Relaxed structures: Fm-3m NaBr(100) on R-3m Ba3V2O8(0001)

5 cells of NaBr(100) on 3 of Ba3V2O8(0001), with [001] along [1-210]; the film is strained by +1.5% and −2.4% in the plane and +0.4% along its normal. The learned potential PET-MAD placed the film on the substrate, for up to three pairs of terminations. DFT then relaxed up to 6 Å on each side of the interface, with the rest of the substrate held and the rest of the film rigid, and the same atoms of each slab alone.

The interface (27 Ba, 35 Br, 35 Na, 72 O and 18 V atoms), relaxed in r2SCAN+rVV10:
187
Lattice="5.7508 0 0 -2.8754 14.9409 0 0 0 53.76" pbc="T T F"
Ba 2.881 4.979 6.788
Ba 0.006 9.959 6.788
Ba -2.87 14.939 6.788
O 2.853 0.064 7.236
O 4.268 2.442 7.247
O -0.022 5.044 7.236
O 1.392 7.423 7.247
O 2.853 10.025 7.236
O -1.483 12.403 7.247
O 1.503 2.477 7.25
O -1.373 7.457 7.25
O 1.503 12.437 7.25
V 2.876 1.658 7.838
V 0.001 6.638 7.838
V 2.876 11.618 7.838
Ba 0.001 3.327 9.328
O 2.874 4.974 9.254
Ba 2.877 8.307 9.328
O -0.001 9.954 9.254
Ba 0.001 13.287 9.328
O 2.874 14.935 9.254
O 2.877 1.642 9.55
O 0.001 6.622 9.55
O 2.877 11.602 9.55
V 0 0 10.965
V 2.875 4.98 10.965
V 0 9.961 10.965
O 0 1.615 11.531
O 1.476 4.173 11.531
O 4.274 4.173 11.531
O 2.875 6.596 11.531
O -1.399 9.153 11.531
O 1.399 9.153 11.531
O 0 11.576 11.531
O -1.476 14.133 11.531
O 1.476 14.133 11.531
Ba 2.875 1.66 12.106
Ba 0 6.64 12.106
Ba 2.875 11.621 12.106
Ba 0 3.32 13.737
Ba 2.875 8.3 13.737
Ba 0 13.281 13.737
O 1.399 0.808 14.312
O 4.352 0.808 14.312
O 2.875 3.365 14.312
O 1.476 5.788 14.312
O 4.274 5.788 14.312
O 0 8.345 14.312
O -1.399 10.768 14.312
O 1.399 10.768 14.312
O 2.875 13.325 14.312
V 0 0 14.895
V 2.875 4.98 14.895
V 0 9.961 14.895
O 0 3.32 16.34
O 2.875 8.3 16.34
O 0 13.281 16.34
Ba 2.875 1.66 16.469
Ba 0 6.64 16.469
Ba 2.875 11.621 16.469
O 0 0 16.599
O 2.875 4.98 16.599
O 0 9.961 16.599
V 0 3.32 18.044
V 2.875 8.3 18.044
V 0 13.281 18.044
O 1.399 2.512 18.627
O 4.352 2.512 18.627
O 0 4.936 18.627
O 1.476 7.493 18.627
O 4.275 7.493 18.627
O 2.875 9.916 18.627
O -1.399 12.473 18.627
O 1.399 12.473 18.627
O 0 14.896 18.627
Ba 0 0 19.201
Ba 2.875 4.98 19.201
Ba 0 9.961 19.201
Ba 2.875 1.66 20.833
Ba 0 6.64 20.833
Ba 2.875 11.621 20.833
O 0 1.705 21.407
O 1.399 4.128 21.407
O 4.352 4.128 21.407
O 2.875 6.685 21.407
O -1.476 9.108 21.407
O 1.476 9.108 21.407
O 0 11.665 21.407
O -1.399 14.089 21.407
O 1.399 14.089 21.407
V 0.002 3.321 21.973
V 2.874 8.302 21.975
V 0.001 13.28 21.989
O 3.169 11.752 23.388
O 2.855 1.581 23.456
O -0.334 6.672 23.46
Ba 5.708 -0.001 23.571
Ba 3.052 4.978 23.611
Ba -0.086 9.935 23.551
O -0.061 3.334 23.675
O 2.86 8.354 23.675
O 0.072 13.278 23.691
V -0.029 6.694 25.146
V 2.958 11.657 25.072
V 2.847 1.609 25.161
O 1.44 5.914 25.506
O 1.518 10.853 25.464
O 3.018 3.216 25.704
O 0.071 8.287 25.716
O 4.094 0.608 25.761
O 1.33 1.059 25.761
O -1.504 10.788 25.773
O 2.926 13.222 25.776
O 4.47 5.858 25.989
Ba 0.204 3.507 26.168
Ba 2.782 8.428 26.184
Ba 0.098 13.034 26.247
Na 5.665 0.052 27.232
Na 4.143 5.404 28.402
Br 1.325 10.942 28.921
Br 4.685 2.312 29.012
Br 1.359 5.223 28.995
Br 4.078 8.185 29.236
Na -1.574 11.181 29.248
Br -1.137 14.11 29.15
Na 1.869 2.09 29.391
Na 1.141 8.114 29.478
Br 4.318 5.185 32.048
Na 1.418 11.275 32.036
Na 4.454 2.187 32.106
Na 1.442 5.181 32.08
Br -1.455 11.128 32.114
Na -1.369 14.138 32.113
Br 1.566 2.217 32.164
Na -1.506 8.126 32.202
Br 1.377 8.197 32.223
Br 1.512 14.184 32.158
Na 1.464 2.206 35.091
Br 4.34 2.206 35.091
Br 1.464 5.194 35.091
Na 4.34 5.194 35.091
Br -1.411 8.182 35.091
Na 1.464 8.182 35.091
Na -1.411 11.171 35.091
Br 1.464 11.171 35.091
Br -1.411 14.159 35.091
Na 1.464 14.159 35.091
Br 1.464 2.206 38.049
Na 4.34 2.206 38.049
Na 1.464 5.194 38.049
Br 4.34 5.194 38.049
Na -1.411 8.182 38.049
Br 1.464 8.182 38.049
Br -1.411 11.171 38.049
Na 1.464 11.171 38.049
Na -1.411 14.159 38.049
Br 1.464 14.159 38.049
Na 1.464 2.206 41.007
Br 4.34 2.206 41.007
Br 1.464 5.194 41.007
Na 4.34 5.194 41.007
Br -1.411 8.182 41.007
Na 1.464 8.182 41.007
Na -1.411 11.171 41.007
Br 1.464 11.171 41.007
Br -1.411 14.159 41.007
Na 1.464 14.159 41.007
Br 1.47 2.204 43.947
Br 4.345 5.193 43.947
Br 1.47 8.181 43.947
Br -1.406 11.169 43.947
Br 1.47 14.157 43.947
Na 4.351 2.211 43.983
Na 1.475 5.199 43.983
Na -1.4 8.188 43.983
Na 1.475 11.176 43.983
Na -1.4 14.164 43.983
Na 1.47 2.206 46.85
Na 4.345 5.194 46.85
Na 1.47 8.182 46.85
Na -1.406 11.171 46.85
Na 1.47 14.159 46.85
Br 4.345 2.203 46.985
Br 1.47 5.191 46.985
Br -1.406 8.179 46.985
Br 1.47 11.167 46.985
Br -1.406 14.156 46.985

The strained slab of Fm-3m NaBr(100) alone (35 Br and 35 Na atoms), relaxed in r2SCAN+rVV10:
70
Lattice="5.7508 0 0 -2.8754 14.9409 0 0 0 32" pbc="T T F"
Br 4.348 2.211 7.082
Br 1.468 5.205 7.066
Br -1.403 8.191 7.074
Br 1.475 11.173 7.072
Br -1.4 14.163 7.063
Na 1.476 2.218 7.202
Na 4.342 5.205 7.207
Na 1.471 8.187 7.205
Na -1.403 11.177 7.207
Na 1.478 14.158 7.204
Br 1.467 2.211 10.101
Na 4.344 2.208 10.066
Na 1.468 5.202 10.066
Br 4.343 5.199 10.101
Na -1.408 8.19 10.061
Br 1.468 8.186 10.107
Br -1.406 11.178 10.102
Na 1.469 11.175 10.062
Na -1.404 14.167 10.054
Br 1.472 14.164 10.099
Na 1.464 2.212 13.043
Br 4.34 2.212 13.043
Br 1.464 5.2 13.043
Na 4.34 5.2 13.043
Br -1.411 8.188 13.043
Na 1.464 8.188 13.043
Na -1.411 11.176 13.043
Br 1.464 11.176 13.043
Br -1.411 14.164 13.043
Na 1.464 14.164 13.043
Br 1.464 2.212 16.001
Na 4.34 2.212 16.001
Na 1.464 5.2 16.001
Br 4.34 5.2 16.001
Na -1.411 8.188 16.001
Br 1.464 8.188 16.001
Br -1.411 11.176 16.001
Na 1.464 11.176 16.001
Na -1.411 14.164 16.001
Br 1.464 14.164 16.001
Na 1.464 2.212 18.959
Br 4.34 2.212 18.959
Br 1.464 5.2 18.959
Na 4.34 5.2 18.959
Br -1.411 8.188 18.959
Na 1.464 8.188 18.959
Na -1.411 11.176 18.959
Br 1.464 11.176 18.959
Br -1.411 14.164 18.959
Na 1.464 14.164 18.959
Br 1.47 2.21 21.899
Na 4.351 2.217 21.936
Na 1.475 5.205 21.936
Br 4.345 5.198 21.899
Na -1.4 8.193 21.936
Br 1.47 8.186 21.899
Br -1.406 11.175 21.899
Na 1.475 11.181 21.936
Na -1.4 14.17 21.936
Br 1.47 14.163 21.899
Na 1.47 2.211 24.803
Na 4.345 5.2 24.803
Na 1.47 8.188 24.803
Na -1.406 11.176 24.803
Na 1.47 14.164 24.803
Br 4.345 2.208 24.937
Br 1.47 5.197 24.937
Br -1.406 8.185 24.937
Br 1.47 11.173 24.937
Br -1.406 14.161 24.937
